Relaxed structures from a DFT study of an O vacancy near the interface of Al2O3 on 4H-SiC(0001)

They can include metastable forms and reference structures, such as a clean host or a free molecule. Learned potentials proposed many of the starting structures, and made any amorphous part.

A periodic cell (Al50C75H4O80Si75, charge -2), relaxed in HSE06:
284
Lattice="11.0974 0 0 -0.4268 11.0892 0 0.2194 0.2714 24.2736" pbc="T T T"
C 8.185 0.848 0.172
C 10.304 3.107 0.242
C 7.285 3.77 0.217
C 4.283 4.456 0.177
C 6.438 6.714 0.215
C 0.419 8.223 0.198
C 0.044 0.105 0.296
C 5.167 1.558 0.346
C 2.215 2.348 0.345
C 3.443 7.537 0.305
C 8.655 8.935 0.267
C 5.575 9.734 0.259
C 2.58 10.488 0.274
C 1.271 5.251 0.355
C 9.436 6.003 0.424
Si 6.481 0.327 0.847
Si 8.587 2.568 0.811
Si 7.681 5.501 0.849
Si 4.741 6.205 0.766
Si 1.697 7.036 0.849
Si 6.857 8.438 0.768
Si 0.457 1.865 0.866
Si 5.59 3.31 0.863
Si 2.637 4.071 0.95
Si 3.923 9.248 0.915
Si 0.865 9.911 0.873
Si 8.988 10.705 0.87
Si 3.478 1.093 0.981
Si 9.893 7.722 0.982
Si 10.689 4.77 1.051
C 8.587 2.56 2.747
C 4.725 6.248 2.723
C 6.893 8.475 2.725
C 6.467 0.345 2.766
C 3.464 1.079 2.834
C 0.482 1.827 2.774
C 5.592 3.299 2.773
C 2.605 4.049 2.826
C 7.714 5.505 2.773
C 1.741 6.991 2.77
C 9.871 7.73 2.846
C 3.88 9.231 2.796
C 0.903 9.945 2.777
C 9.013 10.693 2.772
C 10.705 4.769 2.887
Si 1.746 0.58 3.409
Si 9.859 1.333 3.39
Si 6.883 2.067 3.384
Si 3.898 2.818 3.425
Si 0.904 3.538 3.444
Si 8.979 4.275 3.424
Si 6.008 5.029 3.385
Si 3.038 5.779 3.402
Si 8.141 7.234 3.393
Si 5.178 7.973 3.356
Si 2.179 8.713 3.406
Si 10.289 9.464 3.413
Si 7.304 10.189 3.384
Si 4.338 10.938 3.417
Si 0.052 6.505 3.452
C 1.751 0.578 5.305
C 9.862 1.328 5.298
C 6.875 2.061 5.293
C 3.892 2.804 5.318
C 0.904 3.533 5.33
C 8.998 4.276 5.32
C 6.014 5.024 5.293
C 3.034 5.764 5.307
C 0.051 6.497 5.335
C 8.15 7.235 5.299
C 5.169 7.973 5.276
C 2.18 8.709 5.307
C 10.291 9.462 5.307
C 7.304 10.189 5.29
C 4.32 10.932 5.309
Si 6.454 0.332 5.913
Si 3.462 1.073 5.919
Si 0.473 1.807 5.929
Si 8.574 2.552 5.925
Si 5.604 3.299 5.918
Si 2.612 4.037 5.932
Si 10.713 4.767 5.936
Si 7.72 5.513 5.921
Si 4.742 6.255 5.918
Si 1.758 6.986 5.94
Si 9.857 7.732 5.92
Si 6.871 8.466 5.913
Si 3.893 9.202 5.917
Si 0.902 9.94 5.925
Si 9.006 10.689 5.915
C 6.445 0.324 7.801
C 3.461 1.07 7.806
C 0.479 1.801 7.818
C 8.57 2.546 7.818
C 5.607 3.297 7.81
C 2.612 4.03 7.824
C 10.715 4.761 7.825
C 7.731 5.513 7.808
C 4.743 6.25 7.814
C 1.757 6.974 7.829
C 9.861 7.731 7.802
C 6.869 8.463 7.806
C 3.888 9.201 7.817
C 0.907 9.929 7.812
C 9.006 10.685 7.804
Si 8.141 0.814 8.435
Si 5.174 1.566 8.419
Si 2.191 2.302 8.442
Si 10.282 3.027 8.433
Si 4.324 4.523 8.44
Si 9.436 6.011 8.442
Si 0.47 8.202 8.445
Si 8.575 8.956 8.434
Si 2.608 10.437 8.446
Si 10.723 11.156 8.431
Si 7.309 3.803 8.457
Si 1.325 5.249 8.462
Si 6.454 6.737 8.45
Si 3.462 7.477 8.452
Si 5.596 9.69 8.455
C 8.121 0.802 10.33
C 5.174 1.574 10.29
C 10.271 3.006 10.312
C 4.326 4.512 10.338
C 9.451 6.021 10.315
C 6.459 6.731 10.333
C 3.453 7.47 10.35
C 0.477 8.184 10.336
C 8.571 8.957 10.312
C 2.606 10.444 10.348
C 10.729 11.136 10.316
C 2.198 2.302 10.35
C 7.319 3.819 10.376
C 1.321 5.226 10.374
C 5.589 9.683 10.362
Si 3.486 1.082 10.945
Si 0.475 1.782 10.894
Si 8.556 2.522 10.895
Si 5.617 3.285 10.928
Si 2.624 4.024 10.948
Si 10.675 4.743 10.948
Si 4.759 6.246 10.94
Si 9 10.672 10.904
Si 6.407 0.324 10.971
Si 7.775 5.569 11.031
Si 1.748 6.947 10.965
Si 9.854 7.742 10.957
Si 6.874 8.445 10.996
Si 3.881 9.195 10.953
Si 0.907 9.896 10.952
H 0.508 1.735 12.367
H 4.733 6.219 12.43
O 10.53 4.658 12.528
O 9.08 10.732 12.536
O 6.198 0.407 12.607
O 3.629 1.162 12.616
O 8.443 2.436 12.552
O 5.603 3.185 12.599
O 2.783 4.021 12.628
O 1.824 6.904 12.62
O 9.747 7.902 12.608
O 6.916 8.314 12.593
O 3.789 9.295 12.596
O 0.893 9.681 12.591
O 7.958 5.75 12.651
Al 4.263 10.856 13.494
Al 4.011 2.87 13.556
Al 8.095 7.421 13.561
Al 6.906 2.296 13.719
Al 9.367 4.035 13.688
Al 2.002 8.481 13.682
Al 10.166 9.409 13.705
Al 9.575 1.002 13.767
Al 2.565 5.38 13.959
O 10.347 2.569 14.127
O 10.478 11.082 14.424
O 7.965 0.985 14.592
O 5.102 1.857 14.61
O 7.737 3.728 14.562
O 8.702 8.87 14.626
O 2.724 10.109 14.589
O 3.935 4.34 14.739
O 2.879 7.043 14.716
O 0.485 8.775 14.781
O 2.03 1.629 14.858
O 1.265 4.512 14.948
Al 1.09 11 14.907
Al 0.719 2.755 15.064
O 9.768 5.133 15.093
O 5.177 10.396 15.107
O 7.652 6.775 15.238
Al 7.93 5.081 15.738
Al 6.692 11.131 15.775
Al 0.148 5.45 15.99
Al 3.839 9.567 16.051
Al 4.737 1.349 16.259
Al 8.174 8.339 16.252
Al 4.442 4.35 16.434
Al 2.831 7.126 16.481
O 10.995 2.351 16.628
O 0.966 6.87 16.585
Al 0.381 8.602 16.633
O 6.239 4.317 16.709
O 0.602 10.651 16.652
O 6.41 1.351 16.845
O 4.521 7.959 16.801
O 2.31 8.847 16.834
O 7.385 9.973 16.889
O 3.487 11.068 16.988
O 4.036 2.735 17.141
O 3.225 5.486 17.244
O 9.729 8.467 17.161
O 8.842 5.001 17.35
Al 0.27 0.94 17.631
O 0.355 4.68 17.632
Al 6.875 2.89 17.683
Al 10.059 3.528 17.742
O 7.277 7.406 17.708
Al 1.958 10.4 17.869
O 8.564 2.576 18.067
Al 5.596 7.703 18.212
O 1.905 1.041 18.396
Al 1.888 5.121 18.443
Al 8.492 6.34 18.443
Al 3.318 2.075 18.63
O 9.688 11.2 18.559
O 0.602 8.973 18.666
Al 7.16 10.25 18.686
O 5.576 9.419 18.872
Al 9.909 8.929 19.019
O 10.699 2.56 19.175
O 2.373 3.511 19.229
O 6.119 3.344 19.265
O 2.759 9.899 19.331
O 4.646 1.102 19.434
Al 9.172 1.414 19.395
O 5.258 6.334 19.382
O 9.737 7.101 19.408
O 7.411 0.765 19.492
O 8.223 9.268 19.64
O 1.697 6.4 19.686
Al 4.361 10.398 19.7
O 7.946 5.436 19.855
Al 1.863 8.343 19.866
Al 6.282 4.99 19.989
Al 1.006 2.805 20.17
Al 5.949 1.992 20.462
O 3.491 8.056 20.643
Al 9.316 6.258 20.98
O 10.218 9.639 21.025
O 1.54 1.324 21.057
O 9.722 1.232 21.183
O 0.597 4.149 21.207
Al 4.485 6.744 21.164
Al 1.491 5.749 21.441
O 1.444 9.001 21.54
Al 8.418 9.178 21.492
O 4.581 10.315 21.457
Al 10.746 11.317 21.494
O 4.437 2.399 21.574
O 3.325 5.361 21.577
O 5.994 4.492 21.692
O 10.964 6.815 21.719
O 8.193 7.383 21.691
O 7.277 2.296 21.764
O 7.386 10.6 21.946
O 9.148 4.683 22.036
Al 3.131 9.275 22.044
Al 3.011 1.416 22.15
Al 8.396 1.07 22.419
Al 7.519 3.959 22.504
Al 4.262 4.091 22.487
Al 6.549 7.335 22.478
Al -0.028 8.514 22.481
Al 5.943 9.75 22.553
Al 10.757 4.249 22.747
O 2.769 10.924 23.049
O 0.333 0.348 23.156
O 2.67 2.792 23.185
O 1.151 5.287 23.234
O 3.646 8.039 23.16
O 9.33 9.12 23.154
H 5.378 1.803 23.525
H 9.707 6.338 23.61

A periodic cell (Al100C150H8O161Si150, charge +2), relaxed in HSE06:
569
Lattice="10.6706 11.0892 0 -11.5242 11.0892 0 0.2194 0.2714 24.2736" pbc="T T T"
C -3.354 11.883 0.126
C -3.783 3.767 0.23
C -4.613 6.667 0.226
C 0.463 8.232 0.171
C -5.522 9.626 0.181
C 7.743 11.912 0.152
C -1.234 14.191 0.236
C -4.247 14.83 0.227
C -7.217 15.542 0.184
C 3.842 15.545 0.185
C -0.046 19.319 0.188
C -0.778 3.086 0.268
C 1.294 5.246 0.33
C -7.683 7.514 0.268
C 3.569 7.583 0.256
C -2.408 8.926 0.254
C -8.529 10.468 0.258
C 2.621 10.509 0.3
C -0.364 11.206 0.298
C -6.359 12.607 0.328
C 0.811 16.344 0.347
C -5.014 17.827 0.308
C 0.038 0.133 0.367
C 2.224 2.339 0.355
C -1.631 5.996 0.423
C 5.614 9.71 0.368
C 4.753 12.639 0.358
C 1.774 13.446 0.379
C -2.132 17.125 0.386
C 8.59 8.927 0.457
Si -2.492 2.547 0.828
Si -6.361 6.204 0.777
Si 4.774 6.194 0.768
Si 1.754 7.039 0.776
Si -4.201 8.411 0.794
Si -5.049 11.353 0.809
Si -2.945 13.603 0.802
Si 0.473 1.869 0.934
Si -3.361 5.47 0.915
Si -7.189 9.212 0.901
Si -10.239 9.924 0.894
Si 0.886 9.926 0.876
Si -2.094 10.692 0.858
Si 8.985 10.724 0.906
Si 6.074 11.43 0.907
Si 0.022 12.949 0.903
Si -5.944 14.355 0.881
Si 5.179 14.391 0.869
Si 1.256 18.118 0.858
Si 2.65 4.059 0.96
Si -1.167 7.713 0.976
Si 6.838 8.465 1.03
Si 3.93 9.26 1.004
Si -8.048 12.161 0.98
Si 3.065 12.196 1.014
Si 2.189 15.166 1
Si -3.854 16.486 0.978
Si -0.383 4.763 1.055
Si -0.849 15.833 1.069
Si -1.614 18.835 1.064
C -2.499 2.54 2.749
C -6.362 6.239 2.709
C 4.752 6.238 2.715
C 1.786 6.99 2.714
C -4.187 8.449 2.711
C -5.058 11.389 2.726
C -2.933 13.616 2.73
C 0.495 1.826 2.812
C 2.618 4.037 2.823
C -3.36 5.488 2.795
C -1.201 7.722 2.828
C -7.214 9.21 2.773
C 3.891 9.23 2.845
C -10.195 9.93 2.782
C 0.923 9.941 2.768
C -2.07 10.68 2.752
C 9.009 10.678 2.793
C 6.047 11.427 2.796
C -8.057 12.146 2.826
C 3.045 12.172 2.85
C 0.06 12.912 2.787
C -5.926 14.36 2.773
C 5.175 14.384 2.769
C 2.181 15.136 2.845
C -3.787 16.564 2.824
C 1.311 18.069 2.764
C -0.371 4.76 2.882
C 6.878 8.457 2.866
C -0.821 15.847 2.888
C -1.645 18.796 2.889
Si -1.227 1.324 3.42
Si -2.092 4.256 3.441
Si -5.076 5.019 3.4
Si 3.055 5.764 3.398
Si 0.083 6.496 3.435
Si -2.927 7.219 3.404
Si -5.91 7.96 3.358
Si 5.161 7.95 3.434
Si -8.914 8.701 3.414
Si 2.184 8.704 3.419
Si -0.791 9.455 3.411
Si -3.779 10.17 3.376
Si -6.757 10.915 3.413
Si -9.77 11.657 3.428
Si 1.328 11.663 3.426
Si -1.658 12.4 3.399
Si -4.638 13.115 3.376
Si 6.467 13.155 3.41
Si -7.624 13.883 3.433
Si 3.483 13.905 3.449
Si -5.518 16.085 3.414
Si 2.619 16.866 3.416
Si -1.228 20.546 3.449
Si 0.92 3.533 3.466
Si 7.31 10.197 3.456
Si 4.342 10.943 3.46
Si 0.482 14.614 3.467
Si -2.529 15.316 3.458
Si -0.362 17.573 3.485
Si -3.368 18.299 3.467
C -1.229 1.313 5.31
C 0.916 3.522 5.336
C -2.085 4.259 5.321
C -5.074 5.013 5.293
C 3.046 5.751 5.295
C 0.071 6.485 5.315
C -2.931 7.222 5.293
C -5.917 7.959 5.266
C 5.166 7.953 5.316
C -8.909 8.693 5.304
C 2.186 8.694 5.306
C -0.794 9.45 5.296
C -3.784 10.169 5.273
C 7.309 10.18 5.329
C -6.77 10.912 5.296
C 4.327 10.923 5.331
C -9.765 11.649 5.31
C 1.334 11.655 5.309
C -1.653 12.398 5.294
C -4.641 13.122 5.278
C 6.456 13.141 5.304
C -7.626 13.873 5.313
C 3.475 13.885 5.326
C 0.485 14.61 5.337
C -2.516 15.337 5.331
C -5.503 16.092 5.3
C 2.618 16.845 5.307
C -0.365 17.566 5.35
C -3.364 18.301 5.335
C -1.228 20.536 5.324
Si 0.483 1.795 5.938
Si -2.514 2.54 5.942
Si 2.622 4.022 5.934
Si -0.37 4.757 5.939
Si -3.364 5.5 5.925
Si -6.344 6.244 5.927
Si 4.745 6.232 5.94
Si 1.769 6.972 5.941
Si -1.222 7.72 5.917
Si 6.874 8.45 5.946
Si -4.215 8.45 5.914
Si -7.195 9.186 5.921
Si 3.891 9.191 5.943
Si -10.185 9.926 5.938
Si 0.909 9.927 5.932
Si -2.082 10.67 5.914
Si 9.015 10.68 5.944
Si -5.063 11.396 5.911
Si 6.031 11.416 5.945
Si -8.054 12.142 5.922
Si 3.04 12.155 5.939
Si 0.054 12.881 5.938
Si -2.944 13.611 5.933
Si -5.914 14.36 5.92
Si 5.185 14.38 5.935
Si 2.194 15.117 5.945
Si -3.796 16.575 5.943
Si -1.653 18.805 5.948
Si -0.802 15.836 5.956
Si 1.343 18.062 5.954
C 0.485 1.787 7.816
C 2.622 4.013 7.815
C -0.374 4.748 7.818
C -3.358 5.5 7.804
C 4.75 6.228 7.818
C 1.766 6.958 7.821
C -1.224 7.715 7.793
C -4.222 8.447 7.801
C 6.872 8.444 7.821
C -7.201 9.185 7.814
C 3.89 9.187 7.827
C 0.915 9.915 7.811
C -2.084 10.666 7.795
C 9.011 10.671 7.818
C -5.073 11.391 7.793
C 6.021 11.4 7.819
C -8.055 12.141 7.8
C 3.04 12.149 7.815
C 0.06 12.876 7.817
C -2.947 13.611 7.815
C 8.149 13.622 7.823
C -5.908 14.363 7.803
C 5.186 14.375 7.816
C 2.192 15.106 7.827
C -0.802 15.832 7.83
C -3.786 16.579 7.814
C 4.325 17.327 7.815
C 1.339 18.049 7.833
C -1.655 18.804 7.815
C 0.487 21.003 7.815
Si -0.809 3.014 8.432
Si -1.653 5.997 8.437
Si 0.48 8.187 8.442
Si -2.514 8.939 8.428
Si 8.579 8.941 8.442
Si -8.481 10.422 8.445
Si -0.369 11.141 8.427
Si -3.379 11.88 8.431
Si 7.717 11.893 8.447
Si -6.343 12.633 8.414
Si 4.751 12.645 8.434
Si -9.328 13.374 8.435
Si -1.236 14.097 8.434
Si -7.193 15.59 8.436
Si 3.904 15.6 8.447
Si -2.081 17.08 8.447
Si -0.795 22.233 8.434
Si 1.334 5.233 8.451
Si -4.634 6.722 8.453
Si 3.467 7.457 8.454
Si -5.495 9.672 8.457
Si 5.597 9.674 8.467
Si 2.613 10.426 8.453
Si 1.769 13.378 8.45
Si -4.207 14.868 8.453
Si 6.889 14.882 8.46
Si 0.905 16.323 8.466
Si -5.064 17.803 8.458
Si 3.045 18.552 8.457
Si 0.053 19.278 8.452
C -0.825 2.991 10.308
C -1.638 6.007 10.306
C -4.63 6.715 10.336
C 3.458 7.445 10.345
C 0.488 8.169 10.333
C -2.52 8.94 10.302
C 8.571 8.94 10.311
C -8.485 10.431 10.344
C -0.364 11.123 10.307
C -3.4 11.868 10.323
C 7.692 11.879 10.337
C -6.346 12.642 10.283
C 4.751 12.651 10.301
C -9.326 13.375 10.337
C -1.247 14.078 10.308
C -7.192 15.579 10.324
C 3.904 15.589 10.34
C -2.067 17.089 10.313
C -5.059 17.792 10.334
C 0.059 19.261 10.338
C -0.796 22.214 10.311
C 1.329 5.209 10.352
C -5.507 9.666 10.37
C 5.586 9.659 10.367
C 2.614 10.432 10.353
C 1.775 13.377 10.358
C -4.194 14.882 10.364
C 6.896 14.898 10.373
C 0.899 16.3 10.371
C 3.033 18.547 10.354
Si 0.477 1.769 10.891
Si 2.626 4.006 10.922
Si -0.409 4.729 10.93
Si 4.764 6.22 10.937
Si -1.235 7.726 10.941
Si 3.877 9.166 10.945
Si 0.912 9.888 10.937
Si -2.091 10.654 10.89
Si 8.998 10.658 10.888
Si -8.039 12.161 10.933
Si 0.051 12.855 10.894
Si -2.958 13.585 10.88
Si 8.128 13.602 10.891
Si -5.897 14.356 10.896
Si 5.197 14.365 10.927
Si 2.202 15.099 10.946
Si -0.84 15.813 10.946
Si 4.34 17.321 10.945
Si -1.666 18.811 10.937
Si 0.482 20.983 10.938
Si -3.309 5.553 11.028
Si 1.754 6.921 10.951
Si -4.216 8.429 10.992
Si 6.873 8.42 10.99
Si -7.217 9.182 10.955
Si -5.115 11.396 10.969
Si 5.977 11.39 10.975
Si 3.066 12.16 10.956
Si -3.741 16.627 11.02
Si 1.328 18.018 10.956
H 0.513 1.718 12.365
H 4.73 6.189 12.427
H 0.071 12.805 12.369
H 4.313 17.296 12.436
O -0.527 4.649 12.51
O -2.004 10.715 12.525
O 9.065 10.715 12.524
O -3.064 13.484 12.54
O -0.974 15.723 12.528
O 2.78 4.008 12.6
O 1.841 6.867 12.613
O -1.342 7.896 12.594
O -4.173 8.301 12.59
O 6.902 8.27 12.586
O 3.748 9.243 12.599
O -7.342 9.294 12.612
O 0.9 9.693 12.58
O 5.752 11.437 12.605
O -5.332 11.491 12.615
O 3.212 12.239 12.635
O -7.908 12.255 12.612
O 8.003 13.541 12.555
O -5.901 14.265 12.564
O 5.182 14.278 12.6
O 2.358 15.101 12.627
O -3.545 16.782 12.648
O 1.412 17.972 12.616
O -1.779 18.964 12.584
O 0.469 20.797 12.581
O -3.101 5.718 12.656
Al -2.972 7.428 13.537
Al 4.254 10.817 13.46
Al -6.869 10.883 13.481
Al -7.477 13.993 13.495
Al -3.43 18.458 13.517
Al -1.744 4.057 13.628
Al 2.041 8.471 13.63
Al -0.918 9.424 13.649
Al 3.595 13.973 13.555
Al 1.605 19.575 13.625
Al -1.405 20.495 13.635
Al -1.954 12.089 13.747
Al 9.119 12.107 13.736
Al -4.628 13.336 13.673
Al 6.472 13.439 13.749
Al -2.176 15.113 13.653
Al 2.554 5.386 13.907
Al 2.121 16.478 13.928
O -0.774 2.579 14.104
O -1.198 13.657 14.151
O -0.608 11.09 14.41
O 10.408 11.059 14.426
O -3.814 14.772 14.521
O -3.36 3.757 14.588
O -2.369 8.897 14.604
O -8.41 10.101 14.614
O 2.735 10.11 14.587
O -3.564 12.051 14.589
O 7.523 12.097 14.588
O -6.424 12.965 14.576
O 4.719 13.024 14.642
O -2.836 19.904 14.574
O 3.941 4.346 14.676
O 2.893 7.045 14.709
O 0.501 8.755 14.719
O 3.485 15.445 14.74
O 2.443 18.141 14.715
O 0.045 19.84 14.696
Al 1.106 11.004 14.842
O 1.271 4.494 14.942
Al -10.077 10.959 14.861
O -9.579 12.657 14.933
O 1.619 12.716 14.872
O 0.824 15.584 14.942
O -1.326 5.19 15.007
Al 0.291 13.824 15.047
Al 0.677 2.744 15.057
O 5.16 10.43 15.111
O -1.805 16.231 15.075
O -3.444 6.824 15.23
O -6.01 10.495 15.195
O -3.935 17.823 15.217
Al -3.102 5.143 15.683
Al 6.697 11.125 15.749
Al -3.649 16.112 15.665
Al -4.413 11.152 15.788
Al 0.135 5.452 15.933
Al -0.314 16.504 15.949
Al 3.832 9.568 16.026
Al -7.348 9.592 16.083
Al -2.914 8.379 16.206
Al -6.802 12.364 16.183
Al 4.339 12.426 16.244
Al -3.395 19.358 16.151
Al -7.085 15.366 16.352
Al 3.987 15.442 16.422
Al 2.824 7.103 16.463
Al 0.398 8.597 16.51
Al 2.386 18.199 16.467
Al -0.069 19.634 16.461
O -0.232 2.348 16.615
O 0.954 6.861 16.57
O 0.633 10.613 16.607
O -0.525 13.385 16.64
O 0.519 17.916 16.57
O 0.013 21.627 16.635
O -5.314 15.374 16.695
O -6.627 7.981 16.831
O 4.527 7.989 16.834
O 2.307 8.829 16.83
O 7.396 9.908 16.814
O 5.758 15.459 16.767
O -3.725 9.982 16.896
O -5.157 12.417 16.871
O 6.004 12.428 16.896
O 1.802 19.916 16.862
O -7.748 11.106 17.042
O 3.525 11.061 17.015
O -1.803 19.395 17.022
O -1.34 8.486 17.136
O -7.532 13.76 17.057
O 3.261 5.434 17.183
O 3.637 13.812 17.159
O -2.178 5.099 17.28
O -2.785 15.907 17.301
O 2.779 16.577 17.266
Al 0.043 0.857 17.505
O 0.352 4.633 17.573
Al -0.14 11.946 17.57
O -0.15 15.74 17.616
Al -1.092 3.557 17.731
O -3.797 7.446 17.705
Al -4.666 13.962 17.666
Al 6.359 14.039 17.687
Al -1.502 14.52 17.714
O -4.229 18.434 17.717
Al 1.999 10.386 17.836
Al -9.311 10.365 17.863
O -2.991 13.548 18.066
Al -5.482 7.727 18.178
Al 5.667 7.816 18.164
O 8.024 13.843 18.163
Al 1.934 4.879 18.272
Al -2.45 6.474 18.348
O 9.239 11.366 18.341
O -9.856 12.064 18.371
O 1.471 12.095 18.393
Al 1.394 16.203 18.391
Al -3.136 17.219 18.359
Al -8.291 12.962 18.455
Al 7.458 10.395 18.587
O -1.374 11.133 18.563
Al 2.855 13.168 18.605
O 0.631 9.142 18.72
Al -4.004 10.239 18.684
O 0.049 20.014 18.739
Al -1.646 19.605 18.773
Al -1.185 9.097 18.937
O -5.574 9.414 18.869
O 5.778 9.474 18.89
O 2.377 3.339 19.121
O -0.501 2.595 19.228
O -0.903 13.632 19.234
O 1.902 14.602 19.2
O -8.48 9.927 19.328
O 2.915 9.92 19.301
O -5.442 14.415 19.277
O -1.803 17.922 19.279
O 5.18 6.368 19.411
O -1.251 7.241 19.383
O -6.956 12.138 19.424
Al -2.369 12.439 19.404
Al 8.632 12.666 19.428
O 5.704 14.553 19.377
O -5.722 6.419 19.501
O 4.199 12.266 19.512
O 2.003 6.032 19.617
O -2.882 9.29 19.621
O 8.452 9.259 19.575
Al 4.526 10.486 19.618
O -4.158 11.812 19.554
O 6.923 11.892 19.608
Al -6.845 10.346 19.664
O 1.23 17.467 19.685
O -2.936 5.513 19.764
Al 1.383 19.413 19.817
Al -4.593 5.106 19.943
O -3.673 16.478 19.852
Al 1.752 8.764 19.995
Al -5.322 16.035 20.021
Al 1.005 2.723 20.084
Al 0.549 13.895 20.133
Al 3.639 6.401 20.284
Al -5.634 13.012 20.416
O -7.643 8.105 20.529
Al 5.496 13.158 20.476
O 3.121 7.944 20.807
Al -1.621 6.301 20.896
Al -2.261 17.245 20.88
O -0.842 9.638 21
O 1.116 12.447 21.047
Al -6.644 6.855 21.054
O -10.024 12.383 21.064
O 0.635 4.049 21.198
O -1.88 12.157 21.207
O 9.162 12.221 21.205
O 0.163 15.24 21.199
Al -2.562 9.176 21.415
Al 8.493 9.221 21.368
O 4.626 10.15 21.386
O -6.597 10.276 21.43
Al 1.031 16.855 21.416
Al 1.47 5.633 21.453
Al -0.318 11.311 21.525
O 0.993 19.957 21.509
O -1.319 20.8 21.469
O 3.318 5.265 21.581
O 0.084 6.913 21.591
O 1.428 9.423 21.641
Al 10.708 11.409 21.628
O -7.08 13.483 21.581
O 4 13.639 21.637
O 2.966 16.546 21.608
O -3.373 18.502 21.554
O -2.75 7.388 21.736
O -0.673 17.885 21.698
O -4.629 5.153 21.783
O -5.338 7.852 21.837
O -4.312 13.327 21.772
O 6.79 13.45 21.809
O -5.539 15.715 21.753
O -1.821 4.713 22.027
Al -8.054 9.283 22.026
O -3.826 10.317 21.98
O 7.227 10.325 22.018
Al 3.138 9.332 22.083
Al -8.537 12.516 22.143
O -2.425 15.795 22.056
Al 2.55 12.546 22.166
Al -3.258 11.988 22.383
Al 7.813 12.046 22.407
Al -3.422 3.983 22.54
Al 0.017 8.58 22.503
Al -5.348 9.568 22.49
Al -4.056 14.984 22.51
Al -7.242 15.154 22.518
Al -0.399 19.536 22.485
Al -4.175 6.787 22.573
Al 3.523 15.16 22.632
Al 5.679 9.743 22.75
Al -0.772 15.291 22.734
Al -0.271 4.114 22.76
O -8.39 10.903 23.025
O -7.531 8.031 23.123
O -1.713 9.189 23.134
O 2.952 11.001 23.073
O 0.359 0.577 23.247
O 1.143 5.246 23.218
O 4.125 8.344 23.157
O 0.048 11.536 23.166
O -8.851 13.886 23.193
O 2.17 13.934 23.196
O 0.712 16.396 23.211
Al -3.427 18.301 23.284
O -2.589 19.865 23.325
H -6.165 12.87 23.507
H 4.968 12.889 23.539
H -1.365 6.29 23.608
H -1.566 17.335 23.612
